Relaxed structures: NbB2 on AlSb(001)

The contact is strained to fit the semiconductor's face, in one or more orientations, and the learned potential PET-MAD chose the terminations. DFT then relaxed each cell, with the semiconductor's middle held.

A periodic cell with two interfaces (Al41B96Nb60Sb45), relaxed in r2SCAN:
242
Lattice="4.3701 4.3701 0 -13.1104 8.7402 0 4.7912 -2.5023 41.6201" pbc="T T T"
Al -2.185 2.185 0.772
Al 2.185 2.185 0.772
Al -6.555 6.555 0.772
Al -2.185 6.555 0.772
Al -6.555 10.925 0.772
Sb -2.185 4.37 2.318
Sb 2.185 4.37 2.318
Sb -10.925 8.74 2.318
Sb -6.555 8.74 2.318
Sb -2.185 8.74 2.318
Al -4.37 4.37 3.863
Al 0 4.37 3.863
Al 4.37 4.37 3.863
Al -8.74 8.74 3.863
Al -4.37 8.74 3.863
Sb 0 2.185 5.408
Sb -8.74 6.555 5.408
Sb -4.37 6.555 5.408
Sb 0 6.555 5.408
Sb -8.74 10.925 5.408
Al -6.542 10.995 6.909
Al -2.187 2.198 6.956
Al -2.193 6.482 6.98
Al -6.587 6.578 7.007
Al 2.204 2.082 7.057
Sb -1.459 4.324 8.438
Sb 1.48 4.347 8.385
Sb -3.027 8.762 8.428
Sb -5.953 8.865 8.384
Sb -10.379 8.569 8.628
Sb -0.453 2.054 10.984
Sb 3.859 2.107 10.977
Sb -3.824 2.953 11.017
Sb -2.366 5.977 11.037
Sb -5.493 6.666 11.022
Al -8.658 7.704 11.04
Al -6.213 9.681 11.045
Al 1.648 -0.177 11.088
Al 1.603 4.294 11.074
Al -3.23 9.08 11.112
Nb -0.203 3.793 13.27
Nb -3.142 4.52 13.334
Nb 1.98 6.004 13.259
Nb -3.875 7.436 13.298
Nb -6.799 8.158 13.27
Nb -9.698 8.95 13.273
Nb -4.611 10.358 13.252
Nb -7.505 11.106 13.273
Nb 0.513 0.899 13.375
Nb 2.704 3.083 13.35
Nb -6.063 5.251 13.366
Nb -0.957 6.721 13.37
B 1.736 -0.328 14.937
B 2.209 1.385 14.947
B 3.917 1.869 14.941
B -0.71 2.122 14.94
B 0.992 2.605 14.939
B -3.621 2.833 14.946
B -1.918 3.325 14.923
B 4.397 3.564 14.94
B 1.468 4.307 14.931
B 3.177 4.785 14.936
B -1.442 5.022 14.942
B 0.267 5.511 14.928
B -4.358 5.749 14.941
B -2.658 6.231 14.949
B -7.28 6.475 14.922
B -5.575 6.958 14.934
B -10.171 7.206 14.902
B -8.481 7.69 14.906
B -5.091 8.663 14.907
B -3.392 9.146 14.931
B -7.992 9.395 14.906
B -6.29 9.874 14.902
B -4.838 4.042 14.958
B -2.181 7.927 14.952
Nb -6.783 8.181 16.649
Nb -4.601 10.365 16.649
Nb 0.507 0.898 16.662
Nb 2.689 3.083 16.666
Nb -0.223 3.813 16.664
Nb -3.139 4.534 16.668
Nb -6.057 5.266 16.659
Nb 1.962 5.997 16.66
Nb -0.954 6.719 16.667
Nb -3.876 7.448 16.66
Nb -9.685 8.906 16.657
Nb -7.501 11.088 16.654
B 1.723 -0.32 18.329
B 2.207 1.38 18.333
B 3.907 1.866 18.328
B -0.711 2.11 18.332
B 0.992 2.595 18.33
B -3.626 2.839 18.333
B -1.924 3.323 18.331
B 4.393 3.565 18.329
B -4.841 4.052 18.334
B 1.477 4.297 18.334
B 3.178 4.782 18.331
B -1.44 5.024 18.337
B 0.262 5.51 18.333
B -4.357 5.752 18.334
B -2.656 6.239 18.332
B -7.269 6.48 18.329
B -5.57 6.966 18.331
B -10.176 7.207 18.328
B -8.478 7.693 18.331
B -2.174 7.937 18.333
B -5.084 8.664 18.329
B -3.386 9.15 18.331
B -7.992 9.392 18.329
B -6.294 9.879 18.33
Nb 3.419 0.167 20.026
Nb 0.506 0.898 20.019
Nb 5.603 2.352 20.026
Nb 2.691 3.082 20.02
Nb -0.227 3.811 20.019
Nb -3.141 4.539 20.018
Nb -6.053 5.266 20.03
Nb 1.962 5.993 20.026
Nb -0.955 6.723 20.023
Nb -3.869 7.452 20.024
Nb -6.784 8.177 20.02
Nb -4.595 10.364 20.026
B 1.721 -0.317 21.717
B 2.206 1.383 21.713
B 3.907 1.868 21.717
B -0.71 2.112 21.714
B 0.991 2.595 21.716
B -3.628 2.84 21.714
B -1.926 3.325 21.713
B 4.391 3.567 21.715
B -4.841 4.054 21.719
B 1.474 4.295 21.713
B 3.176 4.781 21.714
B -1.443 5.025 21.715
B 0.258 5.509 21.714
B -4.356 5.752 21.72
B -2.657 6.239 21.72
B -7.267 6.478 21.726
B -5.567 6.965 21.724
B -10.177 7.207 21.721
B -8.477 7.692 21.724
B -2.171 7.939 21.72
B -5.08 8.663 21.725
B -3.382 9.15 21.723
B -7.99 9.392 21.722
B -6.291 9.877 21.721
Nb 3.42 0.17 23.389
Nb 0.502 0.898 23.388
Nb 5.606 2.353 23.393
Nb 2.692 3.087 23.388
Nb -0.225 3.81 23.382
Nb -3.143 4.537 23.386
Nb -6.055 5.265 23.405
Nb 1.955 5.993 23.379
Nb -0.956 6.726 23.387
Nb -3.867 7.451 23.401
Nb -6.774 8.177 23.401
Nb -4.593 10.36 23.4
B 1.72 -0.309 25.11
B 2.195 1.398 25.111
B 3.907 1.877 25.112
B -0.718 2.111 25.103
B 0.99 2.601 25.117
B -3.629 2.842 25.112
B -1.932 3.322 25.098
B 4.387 3.58 25.113
B -4.836 4.053 25.125
B 1.467 4.294 25.102
B 3.176 4.782 25.118
B -1.447 5.024 25.105
B 0.255 5.506 25.104
B -4.356 5.743 25.141
B -2.655 6.232 25.124
B -10.172 7.209 25.119
B -8.464 7.689 25.119
B -2.172 7.933 25.136
B -3.379 9.143 25.146
B -7.985 9.394 25.117
B -6.278 9.87 25.131
B -7.261 6.476 25.151
B -5.563 6.955 25.151
B -5.077 8.658 25.157
Nb 3.429 0.182 26.68
Nb 5.608 2.365 26.7
Nb -0.252 3.801 26.694
Nb 1.949 5.977 26.711
Nb -0.947 6.738 26.727
Nb 0.51 0.901 26.753
Nb 2.699 3.093 26.789
Nb -3.118 4.526 26.759
Nb -6.061 5.244 26.808
Nb -3.865 7.43 26.775
Nb -6.796 8.188 26.795
Nb -4.59 10.379 26.807
Al 2.288 1.346 28.939
Al -1.431 2.737 28.927
Sb 4.623 3.587 29.027
Sb 1.09 4.482 28.962
Al -2.287 5.988 28.98
Al -5.615 6.858 28.99
Al -6.34 9.987 28.967
Sb -4.51 3.79 29.101
Sb -8.649 7.949 29.072
Sb -3.411 8.951 29.132
Al 2.788 3.974 30.997
Sb -1.653 2.218 31.608
Sb -1.827 5.644 31.584
Sb 2.511 1.442 31.671
Sb -6.038 6.961 31.673
Sb -6.14 9.864 31.659
Al -8.278 6.221 33.044
Al 0.351 6.33 32.966
Al 4.768 1.732 33.115
Al -3.859 6.29 33.132
Al 0.417 1.925 33.238
Sb 4.773 3.996 34.634
Sb -3.987 4.08 34.642
Sb 4.761 -0.394 34.697
Sb 0.456 4.173 34.663
Sb -3.893 8.462 34.68
Al 2.606 -0.317 36.212
Al -1.764 4.053 36.212
Al 2.606 4.053 36.212
Al -6.134 8.423 36.212
Al -1.764 8.423 36.212
Sb -1.764 1.868 37.757
Sb 2.606 1.868 37.757
Sb 6.976 1.868 37.757
Sb -6.134 6.238 37.757
Sb -1.764 6.238 37.757
Al 0.421 1.868 39.302
Al 4.791 1.868 39.302
Al -8.319 6.238 39.302
Al -3.949 6.238 39.302
Al 0.421 6.238 39.302
Sb 4.791 -0.317 40.848
Sb -3.949 4.053 40.848
Sb 0.421 4.053 40.848
Sb 4.791 4.053 40.848
Sb -3.949 8.423 40.848

A periodic cell with two interfaces (Al45B90Nb54Sb46), relaxed in r2SCAN:
235
Lattice="4.3701 8.7402 0 -8.7402 4.3701 0 2.3516 -5.0409 42.2435" pbc="T T T"
Al -2.185 2.185 0.772
Al -6.555 6.555 0.772
Al -2.185 6.555 0.772
Al 2.185 6.555 0.772
Al -2.185 10.925 0.772
Sb -6.555 4.37 2.318
Sb -2.185 4.37 2.318
Sb 2.185 4.37 2.318
Sb -2.185 8.74 2.318
Sb 2.185 8.74 2.318
Al 0 0 3.863
Al -4.37 4.37 3.863
Al 0 4.37 3.863
Al -4.37 8.74 3.863
Al 0 8.74 3.863
Sb -4.37 2.185 5.408
Sb 0 2.185 5.408
Sb -4.37 6.555 5.408
Sb 0 6.555 5.408
Sb -4.37 10.925 5.408
Al -2.156 6.528 6.861
Al -6.57 6.579 6.932
Al -2.219 2.188 6.96
Al 2.199 6.49 6.978
Al -2.199 10.953 7.003
Sb -2.261 8.637 8.427
Sb -2.166 4.434 8.451
Sb 2.205 8.697 8.491
Sb 2.114 4.314 8.595
Sb -6.589 4.46 8.551
Al -0.064 0.906 9.866
Al -4.341 5.096 9.95
Al -4.393 7.933 9.915
Al -0.051 8.744 9.884
Al -0.113 3.523 9.995
Sb -4.338 2.484 10.828
Sb -3.846 9.521 12.007
Sb -0.09 0.203 12.547
Sb 1.576 3.265 12.541
Sb -1.467 4.524 12.515
Sb 0.013 7.709 12.479
Al -4.388 6.059 12.769
Al 2.68 6.176 12.803
Al -2.874 1.779 12.922
Al -5.787 3.176 12.931
Nb -2.118 6.799 14.421
Nb -3.612 11.165 14.445
Nb -0.678 2.459 14.489
Nb -6.558 5.357 14.47
Nb 0.687 5.351 14.452
Nb -5.051 8.272 14.455
Nb 2.186 8.283 14.491
Nb -0.706 9.691 14.548
Nb -3.599 3.929 14.567
B -4.341 6.1 15.22
B 2.916 6.08 15.207
B -2.879 8.976 15.248
B 0.018 0.251 15.315
B -2.905 1.725 15.258
B -5.799 3.165 15.251
B 1.49 3.179 15.293
B -1.44 4.635 15.321
B 0.034 7.522 15.312
B 2.2 4.632 16.144
B -3.614 7.532 16.148
B 0.755 1.72 16.195
B -2.152 3.163 16.2
B -5.094 4.638 16.179
B -0.723 6.086 16.189
B 3.67 7.531 16.162
B 0.74 9.007 16.198
B -2.175 10.462 16.176
Nb 1.49 -0.459 17.089
Nb -1.438 0.981 17.077
Nb -4.359 2.443 17.087
Nb 2.936 2.438 17.074
Nb 0.022 3.903 17.087
Nb -2.902 5.36 17.088
Nb 4.394 5.356 17.055
Nb 1.484 6.81 17.08
Nb -1.438 8.274 17.095
B -0.709 -1.211 17.962
B -3.621 0.259 17.979
B -6.541 1.715 17.968
B 0.749 1.717 17.975
B -2.165 3.164 17.982
B -5.084 4.635 17.974
B 2.207 4.635 17.957
B -0.71 6.09 17.979
B -3.619 7.539 17.962
B 0.021 0.255 18.863
B -2.897 1.715 18.872
B -5.81 3.175 18.872
B 1.482 3.172 18.862
B -1.439 4.63 18.87
B -4.356 6.088 18.866
B 2.941 6.079 18.856
B 0.021 7.538 18.867
B -2.899 8.998 18.859
Nb 0.748 -1.934 19.769
Nb -2.163 -0.477 19.761
Nb -5.089 0.983 19.77
Nb 2.201 0.988 19.766
Nb -0.704 2.444 19.771
Nb -3.627 3.903 19.765
Nb 3.661 3.897 19.761
Nb 0.75 5.356 19.768
Nb -2.17 6.814 19.774
B 0.02 0.255 20.642
B -2.894 1.712 20.644
B -5.812 3.172 20.646
B 1.479 3.169 20.639
B -1.438 4.632 20.643
B -4.354 6.088 20.644
B 2.936 6.082 20.637
B 0.016 7.541 20.642
B -2.899 8.999 20.643
B -0.707 -1.2 21.546
B -3.624 0.258 21.542
B -6.539 1.715 21.546
B 0.75 1.714 21.546
B -2.166 3.173 21.543
B -5.08 4.629 21.545
B 2.207 4.627 21.546
B -0.71 6.084 21.542
B -3.627 7.544 21.548
Nb 1.473 -0.47 22.423
Nb -1.44 0.978 22.419
Nb -4.359 2.439 22.418
Nb 2.936 2.449 22.425
Nb 0.021 3.903 22.413
Nb -2.893 5.358 22.416
Nb 4.388 5.355 22.419
Nb 1.48 6.81 22.418
Nb -1.443 8.269 22.417
B -0.711 -1.2 23.326
B -3.621 0.255 23.316
B -6.544 1.715 23.324
B 0.749 1.712 23.321
B -2.165 3.174 23.317
B -5.083 4.631 23.322
B 2.211 4.625 23.328
B -0.708 6.087 23.317
B -3.627 7.544 23.327
B 0.019 0.257 24.22
B -2.896 1.71 24.205
B -5.807 3.176 24.211
B 1.473 3.17 24.216
B -1.433 4.629 24.208
B -4.355 6.088 24.223
B 2.935 6.085 24.224
B 0.021 7.542 24.21
B -2.901 8.997 24.224
Nb 0.727 -1.93 25.118
Nb -2.161 -0.468 25.117
Nb -5.078 0.984 25.1
Nb 2.204 0.988 25.109
Nb -0.701 2.45 25.095
Nb -3.624 3.906 25.098
Nb 3.663 3.889 25.127
Nb 0.75 5.353 25.095
Nb -2.171 6.817 25.11
B 0.021 0.257 26.014
B -2.893 1.71 25.988
B -5.805 3.174 25.989
B 1.46 3.18 26.011
B -1.418 4.623 25.994
B -4.361 6.09 26.023
B 2.935 6.083 26.034
B 0.017 7.543 26.001
B -2.915 9 26.027
B -3.606 0.255 26.939
B -6.539 1.71 26.892
B 0.753 1.712 26.918
B -2.157 3.165 26.886
B -5.086 4.639 26.94
B 2.203 4.626 26.888
B -0.707 6.082 26.874
B -0.725 -1.188 26.952
B -3.627 7.529 26.966
Nb -4.349 2.433 27.642
Nb 1.497 -0.498 27.676
Nb -1.425 1.021 27.695
Nb 2.913 2.45 27.719
Nb 0.015 3.902 27.7
Nb -2.897 5.305 27.682
Nb 1.441 6.795 27.707
Nb -1.427 8.302 27.688
Nb 4.403 5.389 27.807
Al -0.799 -1.076 29.336
Al -3.553 0.195 29.394
Al -5.026 4.68 29.408
Al -3.68 7.454 29.375
Sb -0.976 6.226 29.528
Sb -6.284 1.792 29.64
Sb 2.195 4.711 29.617
Sb 0.757 1.464 29.68
Sb -2.47 3.067 29.721
Al 4.532 5.615 30.963
Al 0.583 5.949 31.663
Sb 0.042 -0.673 32.103
Sb -4.307 4.081 32.09
Sb -4.055 -0.207 32.177
Sb 4.637 3.232 32.167
Sb 0.131 3.5 32.37
Al 2.302 -0.702 33.634
Al -1.943 8.101 33.668
Al -1.994 -0.602 33.808
Al 2.378 3.617 33.777
Al -2.119 3.8 33.752
Sb 2.341 -2.847 35.25
Sb 2.35 1.438 35.3
Sb -2.03 1.591 35.315
Sb 2.37 5.874 35.271
Sb -2.001 5.956 35.3
Al 0.167 -2.856 36.836
Al -4.204 1.514 36.836
Al 0.167 1.514 36.836
Al 4.537 1.514 36.836
Al 0.167 5.884 36.836
Sb -4.204 -0.671 38.381
Sb 0.167 -0.671 38.381
Sb -4.204 3.699 38.381
Sb 0.167 3.699 38.381
Sb 4.537 3.699 38.381
Al -2.018 -0.671 39.926
Al 2.352 -0.671 39.926
Al -2.018 3.699 39.926
Al 2.352 3.699 39.926
Al -2.019 8.069 39.926
Sb 2.352 -2.856 41.471
Sb -2.018 1.514 41.471
Sb 2.352 1.514 41.471
Sb -2.018 5.884 41.471
Sb 2.352 5.884 41.471
